Relaxed crystal structures

GaTiTaO6 (P42nm), relaxed in HSE06:
{"group": "P4_2nm", "cell": {"a": 4.619, "c": 8.976}, "sites": [["Ga", "2a", 0, 0, 0], ["Ti", "2a", 0, 0, 0.332], ["Ta", "2a", 0, 0, 0.6661], ["O", "4c", 0.1951, 0.1951, 0.1679], ["O", "4c", 0.1942, 0.1942, 0.4978], ["O", "4c", 0.1993, 0.1993, 0.8316]]}

SrBi4Ti4O15 (I4/mmm), relaxed in HSE06:
{"group": "I4/mmm", "cell": {"a": 3.826, "c": 40.351}, "sites": [["Sr", "2a", 0, 0, 0], ["Bi", "4e", 0, 0, 0.1024], ["Bi", "4e", 0, 0, 0.2191], ["Ti", "4e", 0, 0, 0.451], ["Ti", "4e", 0, 0, 0.3489], ["O", "2b", 0, 0, 0.5], ["O", "8g", 0, 0.5, 0.049], ["O", "4e", 0, 0, 0.4033], ["O", "8g", 0, 0.5, 0.1414], ["O", "4e", 0, 0, 0.3052], ["O", "4d", 0, 0.5, 0.25]]}
